Relaxed surfaces of Sr2Pt2Al (Immm)

Miller indices refer to the conventional cell with roughly a = 4.2 Å, b = 5.8 Å, c = 9.8 Å. A slab's termination, or an adsorbate's site, needn't be the most stable one. Unless it was free, the lattice is the bulk crystal's, which may come from another functional.

A (001) slab (3 Al, 6 Pt and 6 Sr atoms), relaxed in r2SCAN:
15
Lattice="4.2118 0 0 0 5.851 0 0 0 28.8368" pbc="T T F"
Sr 0 0 7.818
Al 0 2.925 9.53
Pt 2.106 1.498 9.594
Pt 2.106 4.353 9.594
Sr 0 0 11.464
Sr 2.106 2.925 12.541
Al 2.106 0 14.418
Pt 0 1.429 14.418
Pt 0 4.422 14.418
Sr 2.106 2.925 16.296
Sr 0 0 17.373
Pt 2.106 1.498 19.243
Pt 2.106 4.353 19.243
Al 0 2.925 19.307
Sr 0 0 21.019

A (121) slab (6 Al, 12 Pt and 12 Sr atoms), relaxed in r2SCAN:
30
Lattice="6.0418 0 0 -0.2726 8.4799 0 0 0 27.9604" pbc="T T F"
Sr 2.255 7.035 7.595
Al 0.801 1.626 8.292
Pt 2.093 3.776 8.339
Sr 5.206 4.765 8.325
Pt 5.317 7.972 8.493
Sr 3.869 1.602 9.904
Al 2.203 4.838 10.496
Pt 3.663 6.884 10.473
Pt 0.705 2.662 10.591
Sr 0.636 8.001 11.02
Sr 5.298 4.77 12.329
Pt 2.238 5.85 12.812
Al 3.688 7.955 12.799
Pt 5.356 1.607 12.857
Sr 2.305 2.698 13.251
Sr 0.734 7.933 14.709
Pt 3.997 0.544 15.103
Pt 0.801 4.781 15.149
Al 5.393 2.676 15.162
Sr 3.783 5.861 15.632
Sr 2.404 2.63 16.94
Pt 2.334 7.969 17.369
Pt 5.418 3.747 17.487
Al 0.836 5.793 17.464
Sr 5.485 0.549 18.057
Pt 3.764 2.659 19.467
Sr 3.875 5.866 19.635
Pt 0.946 6.855 19.621
Al 2.511 0.525 19.669
Sr 0.784 3.596 20.365

A (112) slab (6 Al, 12 Pt and 12 Sr atoms), relaxed in r2SCAN:
30
Lattice="6.0418 0 0 1.365 7.0788 0 0 0 30.7973" pbc="T T F"
Sr 3.693 0.548 7.971
Pt 2.131 3.218 8.169
Al 2.053 5.67 8.519
Sr 5.221 3.817 8.655
Pt 0.715 1.007 9.142
Pt 6.593 6.025 10.479
Sr 2.188 3.27 11.005
Al 5.278 1.405 11.158
Sr 3.726 6.646 11.507
Pt 5.253 3.849 11.898
Pt 3.906 1.732 13.283
Sr 6.743 6.045 13.682
Al 3.846 4.177 14.003
Sr 0.922 2.328 14.341
Pt 3.796 6.619 14.715
Pt 2.416 4.538 16.082
Sr 3.924 1.75 16.456
Al 2.365 6.98 16.795
Sr 5.51 5.112 17.115
Pt 0.94 2.346 17.514
Pt 5.635 0.228 18.899
Sr 2.486 4.51 19.29
Al 5.61 2.672 19.639
Sr 2.658 0.807 19.792
Pt 5.66 5.131 20.318
Pt 4.131 3.071 21.655
Sr 5.667 0.261 22.142
Al 4.158 5.486 22.278
Pt 2.715 0.86 22.628
Sr 1.153 3.529 22.826

A (011) slab (3 Al, 6 Pt and 6 Sr atoms), relaxed in r2SCAN:
15
Lattice="4.2118 0 0 2.1059 5.6629 0 0 0 28.4975" pbc="T T F"
Sr 4.212 5.431 7.521
Pt 4.212 2.098 8.233
Al 2.106 2.96 9.216
Pt 4.212 3.787 10.511
Sr 4.212 0.423 10.73
Sr 2.106 2.917 12.711
Pt 4.212 5.298 13.034
Al 4.212 0.382 14.249
Pt 2.106 1.13 15.463
Sr 4.212 3.511 15.787
Sr 4.212 0.342 17.768
Pt 2.106 2.641 17.987
Al 4.212 3.468 19.281
Pt 2.106 4.33 20.265
Sr 2.106 0.997 20.976

A (100) slab (6 Al, 12 Pt and 12 Sr atoms), relaxed in r2SCAN:
30
Lattice="5.851 0 0 0 9.6975 0 0 0 25.9296" pbc="T T F"
Sr 0 2.706 7.483
Sr 0 6.991 7.483
Al 2.925 4.849 7.821
Pt 1.518 0 7.993
Pt 4.333 0 7.993
Pt 1.388 4.849 9.705
Pt 4.463 4.849 9.705
Al 0 0 9.915
Sr 2.925 1.893 9.854
Sr 2.925 7.804 9.854
Al 2.925 4.849 11.751
Sr 0 2.966 11.905
Sr 0 6.732 11.905
Pt 1.409 0 12.021
Pt 4.442 0 12.021
Pt 1.517 4.849 13.909
Pt 4.334 4.849 13.909
Sr 2.925 1.883 14.025
Sr 2.925 7.815 14.025
Al 0 0 14.178
Al 2.925 4.849 16.015
Sr 0 2.955 16.076
Sr 0 6.742 16.076
Pt 1.537 0 16.225
Pt 4.314 0 16.225
Pt 1.408 4.849 17.936
Pt 4.443 4.849 17.936
Al 0 0 18.108
Sr 2.925 2.143 18.447
Sr 2.925 7.555 18.447

A (132) slab (7 Al, 14 Pt and 14 Sr atoms), relaxed in r2SCAN:
35
Lattice="6.0418 0 0 1.1954 11.8959 0 0 0 26.1504" pbc="T T F"
Sr 3.601 1.52 7.633
Pt 0.583 0.279 7.967
Sr 2.344 6.966 8.129
Al 6.499 10.137 8.25
Pt 5.314 8.077 8.85
Pt 2.29 3.88 9.418
Sr 5.322 4.961 9.378
Al 0.793 1.865 9.783
Sr 3.578 10.459 9.829
Pt 6.438 11.641 10.306
Pt 3.676 7.426 11.006
Sr 6.678 8.619 11.301
Al 2.236 5.388 11.369
Sr 3.845 2.172 11.552
Pt 0.755 3.31 11.845
Pt 5.057 11.049 12.707
Sr 0.824 0.303 12.93
Al 3.67 8.951 13.075
Sr 5.321 5.704 13.22
Pt 2.284 6.854 13.443
Pt 5.39 2.697 14.306
Sr 2.3 3.835 14.599
Al 3.909 0.619 14.782
Sr 6.704 9.284 14.85
Pt 3.664 10.477 15.144
Pt 0.902 6.262 15.844
Sr 3.762 7.444 16.322
Al 5.352 4.142 16.367
Pt 3.855 2.127 16.733
Sr 0.823 1.046 16.772
Pt 2.026 9.826 17.3
Al 0.841 7.766 17.901
Sr 4.997 10.936 18.021
Pt 5.562 5.728 18.184
Sr 2.544 4.487 18.517

A (101) slab (8 Al, 16 Pt and 16 Sr atoms), relaxed in r2SCAN:
40
Lattice="5.851 0 0 0 10.5727 0 0 0 30.8528" pbc="T T F"
Al 2.925 4.437 7.989
Sr 0 6.472 8.33
Sr 2.925 0.972 8.412
Pt 1.388 3.61 9.662
Pt 4.463 3.61 9.662
Pt 1.519 8.927 9.812
Pt 4.332 8.927 9.812
Sr 0 0.975 10.8
Sr 2.925 6.358 10.791
Al 2.925 2.752 11.478
Al 0 8.045 11.572
Sr 0 4.499 12.317
Sr 2.925 9.793 12.35
Pt 1.507 1.949 13.465
Pt 4.344 1.949 13.465
Pt 1.43 7.217 13.504
Pt 4.421 7.217 13.504
Sr 2.925 4.657 14.694
Sr 0 9.97 14.694
Al 2.925 1.108 15.409
Al 0 6.362 15.443
Sr 0 2.813 16.159
Sr 2.925 8.072 16.159
Pt 1.496 0.252 17.349
Pt 4.355 0.252 17.349
Pt 1.419 5.521 17.388
Pt 4.432 5.521 17.388
Sr 2.925 2.97 18.536
Sr 0 8.249 18.502
Al 2.925 9.997 19.281
Al 0 4.718 19.375
Sr 0 1.112 20.062
Sr 2.925 6.495 20.053
Pt 1.407 9.116 21.041
Pt 4.444 9.116 21.041
Pt 1.538 3.86 21.191
Pt 4.313 3.86 21.191
Sr 0 6.498 22.441
Sr 2.925 0.998 22.523
Al 0 3.033 22.864

A (213) slab (14 Al, 28 Pt and 28 Sr atoms), relaxed in r2SCAN:
70
Lattice="11.8512 0 0 1.88 11.9365 0 0 0 27.2254" pbc="T T F"
Sr 4.277 9.363 7.85
Sr 3.178 3.18 7.873
Al 2.279 6.588 7.932
Pt 6.312 4.358 8.606
Pt 7.219 10.36 8.577
Pt 4.312 6.126 9.096
Pt 3.292 0.253 9.193
Sr 6.223 1.299 9.162
Sr 7.208 7.276 9.155
Sr 10.195 0.859 9.331
Sr 11.069 6.832 9.31
Al 8.588 4.145 9.514
Al 9.517 10.13 9.471
Pt 2.11 8.084 9.85
Pt 1.181 2.032 9.977
Pt 10.799 3.762 10.633
Pt 11.753 9.777 10.563
Sr 1.971 4.858 10.95
Sr 2.936 10.886 10.969
Al 4.312 7.682 11.066
Al 3.399 1.736 11.158
Sr 5.705 4.457 11.391
Sr 6.625 10.442 11.354
Pt 8.704 5.644 11.493
Pt 9.641 11.616 11.473
Pt 5.595 1.393 12.402
Pt 6.502 7.361 12.375
Sr 8.583 2.459 12.585
Sr 9.512 8.438 12.574
Al 10.899 5.273 12.704
Al 11.834 11.228 12.65
Sr 1.369 8.032 12.848
Sr 0.427 2.069 12.877
Pt 3.449 3.125 13.247
Pt 4.364 9.073 13.194
Pt 1.224 4.975 14.032
Pt 2.139 10.924 13.978
Sr 3.281 0.043 14.348
Sr 4.22 6.017 14.377
Al 6.54 8.775 14.521
Al 5.605 2.821 14.575
Sr 8.857 11.589 14.64
Sr 7.927 5.61 14.652
Pt 9.965 0.72 14.823
Pt 10.937 6.688 14.851
Pt 8.735 8.405 15.733
Pt 7.798 2.433 15.753
Sr 11.735 9.592 15.835
Sr 10.814 3.607 15.872
Al 0.31 0.376 16.067
Al 1.276 6.366 16.16
Sr 2.652 3.163 16.256
Sr 3.617 9.191 16.275
Pt 6.64 10.287 16.593
Pt 5.686 4.272 16.663
Pt 2.528 0.08 17.248
Pt 3.478 5.964 17.375
Al 8.851 9.904 17.711
Al 7.922 3.919 17.755
Sr 5.364 1.254 17.895
Sr 6.371 7.217 17.916
Pt 0.416 1.86 18.033
Sr 9.336 0.814 18.063
Sr 10.232 6.773 18.07
Pt 1.276 7.923 18.129
Pt 10.221 3.689 18.649
Pt 11.127 9.691 18.619
Al 3.309 7.461 19.294
Sr 1.312 4.686 19.376
Sr 2.41 10.868 19.352

A (231) slab (16 Al, 32 Pt and 32 Sr atoms), relaxed in r2SCAN:
80
Lattice="12.0837 0 0 -2.0134 13.9707 0 0 0 26.7248" pbc="T T F"
Al 3.571 13.069 7.902
Sr 6.946 4.182 8.013
Sr 0.844 4.142 8.074
Pt 0.788 0.953 8.332
Pt 6.921 1.044 8.26
Sr 9.934 1.735 8.428
Sr 3.803 1.827 8.486
Pt 9.918 4.848 9.095
Pt 3.846 4.896 9.128
Sr 0.334 12.284 9.207
Al -0.968 6.994 9.287
Al 5.096 7.008 9.285
Sr 6.486 12.272 9.332
Pt 0.295 9.076 9.718
Pt 6.379 9.07 9.736
Sr 3.366 10.056 9.736
Sr 9.435 10.046 9.866
Pt 9.425 13.318 10.244
Pt 3.253 13.213 10.32
Al 6.793 1.387 10.6
Al 0.825 1.48 10.616
Pt 8.283 3.431 10.853
Pt 2.232 3.518 10.945
Sr 2.099 6.723 10.879
Sr 8.147 6.686 10.86
Sr 5.234 4.446 11.579
Sr 11.262 4.468 11.592
Pt 4.967 7.615 11.743
Pt -1.092 7.63 11.75
Al 0.406 9.764 12.034
Al 6.49 9.793 12.028
Pt 7.98 11.84 12.234
Sr 9.908 1.036 12.296
Pt 1.874 11.795 12.28
Sr 3.836 1.045 12.356
Sr -1.127 12.784 12.858
Sr 4.918 12.767 12.934
Pt 6.842 2.017 12.995
Pt 0.824 2.057 13.018
Al 8.254 4.089 13.304
Al 2.192 4.164 13.421
Pt 3.604 6.236 13.73
Pt 9.622 6.196 13.707
Sr 3.514 9.457 13.791
Sr 9.559 9.44 13.867
Sr 0.538 7.218 14.429
Sr 6.61 7.208 14.369
Pt 6.558 10.429 14.445
Pt 0.452 10.384 14.491
Al 1.943 12.431 14.697
Al 8.027 12.46 14.691
Pt 5.479 0.638 14.981
Pt 11.538 0.623 14.974
Sr 5.212 3.807 15.146
Sr 11.268 3.785 15.133
Sr 8.347 1.531 15.846
Pt 8.214 4.735 15.78
Sr 2.299 1.568 15.865
Pt 2.163 4.823 15.872
Al 9.621 6.773 16.109
Al 3.653 6.867 16.125
Pt 5.18 9.011 16.405
Pt -0.992 8.906 16.481
Sr -1.003 12.178 16.859
Sr 5.067 12.168 16.989
Pt 8.137 13.148 17.007
Pt 2.054 13.154 16.988
Al 5.35 1.246 17.44
Al 11.414 1.26 17.438
Sr 1.947 9.952 17.393
Sr 8.099 9.94 17.518
Pt 0.528 3.406 17.63
Pt 6.6 3.358 17.597
Sr 6.643 6.426 18.239
Sr 0.512 6.518 18.296
Pt 9.658 7.3 18.393
Pt 3.525 7.209 18.465
Sr 3.5 4.071 18.712
Sr 9.602 4.112 18.651
Al 4.861 9.155 18.823

A (134) slab (8 Al, 16 Pt and 16 Sr atoms), relaxed in r2SCAN:
40
Lattice="6.0418 0 0 -1.5711 13.8355 0 0 0 27.4896" pbc="T T F"
Sr 5.781 1.002 7.719
Pt 2.711 1.561 8.687
Al 0.924 12.984 8.897
Sr 4.068 4.414 8.968
Pt 0.922 10.617 9.497
Sr 4.029 11.338 9.675
Pt 1.11 5.177 10.033
Al 1.103 2.726 10.239
Sr 2.42 7.967 10.199
Pt 0.935 0.191 10.623
Pt -0.486 8.959 11.224
Sr 4.152 1.241 11.274
Al -0.442 6.431 11.51
Pt -0.435 3.868 11.998
Sr 1.016 11.725 12.091
Sr 2.696 4.86 12.612
Pt 4.056 12.628 12.692
Al 4.091 10.083 12.945
Pt 4.159 7.565 13.253
Sr 1.075 1.536 13.565
Sr 1.211 8.475 13.924
Pt 4.169 2.446 14.237
Al 2.665 13.764 14.545
Pt 2.701 11.219 14.797
Sr -0.41 5.151 14.877
Sr -0.302 12.121 15.399
Pt 2.721 6.143 15.491
Al 2.728 3.58 15.98
Sr 4.176 8.77 16.216
Pt 2.772 1.052 16.265
Pt 1.351 9.82 16.867
Sr -0.134 2.044 17.29
Al 1.183 7.284 17.251
Pt 1.176 4.834 17.457
Sr 2.728 12.509 17.814
Pt -0.207 13.23 17.993
Sr 4.259 5.597 18.521
Al -0.209 10.862 18.592
Pt -0.425 8.45 18.803
Sr 2.547 9.009 19.771

A (130) slab (6 Al, 12 Pt and 12 Sr atoms), relaxed in r2SCAN:
30
Lattice="8.4843 0 0 2.9422 7.9578 0 0 0 26.0187" pbc="T T F"
Sr 6.734 2.713 7.674
Pt 3.695 2.394 8.451
Al 1.538 1.234 8.702
Sr 1.775 4.761 9.096
Sr 7.741 7.644 9.198
Pt 10.919 7.957 9.298
Pt 6.948 4.68 10.039
Al 4.834 3.308 10.407
Pt 2.649 1.819 10.944
Sr 4.619 6.751 11.114
Sr 8.024 2.094 11.247
Pt 9.887 6.924 11.649
Al 7.877 5.515 12.17
Pt 5.755 4.075 12.611
Sr 4.812 0.979 13.016
Sr 2.579 4.169 13.003
Pt 1.637 1.072 13.408
Al 10.94 7.591 13.848
Pt 8.931 6.182 14.37
Sr 7.852 3.053 14.772
Sr 5.715 6.355 14.905
Pt 4.742 3.329 15.075
Al 2.558 1.84 15.611
Pt 0.444 0.468 15.98
Pt 7.899 5.149 16.721
Sr 2.593 5.462 16.821
Sr 5.616 0.386 16.923
Al 5.853 3.913 17.316
Pt 3.696 2.754 17.568
Sr 9.141 2.434 18.345

A (114) slab (6 Al, 12 Pt and 12 Sr atoms), relaxed in r2SCAN:
30
Lattice="7.2092 0 0 1.3167 8.3815 0 0 0 26.3601" pbc="T T F"
Sr 7.259 1.984 7.635
Pt 7.176 4.783 8.233
Al 4.81 4.12 8.413
Sr 2.407 6.631 8.713
Pt 2.454 3.578 8.946
Sr 6.055 7.316 9.603
Pt 4.809 2.066 9.769
Al 2.379 1.373 10.117
Pt 7.189 0.646 10.57
Sr 7.187 3.837 10.924
Pt 3.63 7.709 11.602
Sr 3.588 4.537 11.685
Al 1.242 7.01 12.133
Sr 4.738 1.097 12.702
Pt 6.06 6.298 12.67
Sr 1.155 1.742 13.658
Pt 1.149 4.922 13.69
Al 5.967 4.21 14.228
Sr 3.621 6.683 14.675
Pt 3.579 3.511 14.758
Sr 7.232 7.383 15.436
Pt 5.912 2.193 15.79
Al 3.514 1.465 16.243
Pt 1.083 0.773 16.591
Sr 1.155 3.904 16.757
Pt 4.755 7.642 17.414
Sr 4.802 4.589 17.648
Al 2.4 7.1 17.947
Pt 7.242 6.437 18.127
Sr 5.843 0.855 18.725
